Relaxed surfaces of TiVCN (R3m)

Miller indices refer to the conventional cell with roughly a = 3.0 Å, c = 14.5 Å. A slab's termination, or an adsorbate's site, needn't be the most stable one. Unless it was free, the lattice is the bulk crystal's, which may come from another functional.

A (10-14) slab (6 C, 6 N, 6 Ti and 6 V atoms, net moment 0.1 μB), relaxed in r2SCAN with the first 8 atoms held:
24
Lattice="2.9655 0 0 0 5.9475 0 0 0 25.2902" pbc="T T F"
C 0 0.015 11.573
V 1.483 1.45 11.611
N 0 2.946 11.59
Ti 1.483 4.461 11.569
C 1.483 1.497 13.683
V 0 2.933 13.721
N 1.483 4.429 13.7
Ti 0 5.944 13.679
C 0 3.009 7.319
N 0 5.916 7.344
Ti 1.483 1.468 7.466
V 1.483 4.449 7.533
N 1.483 1.457 9.439
Ti 0 2.968 9.514
C 1.483 4.46 9.459
V 0 5.899 9.493
Ti 1.483 1.503 15.77
C 0 2.973 15.805
V 1.483 4.399 15.785
N 0 5.904 15.81
V 0 5.869 17.722
Ti 0 2.949 17.834
N 1.483 1.42 17.908
C 1.483 4.486 17.98
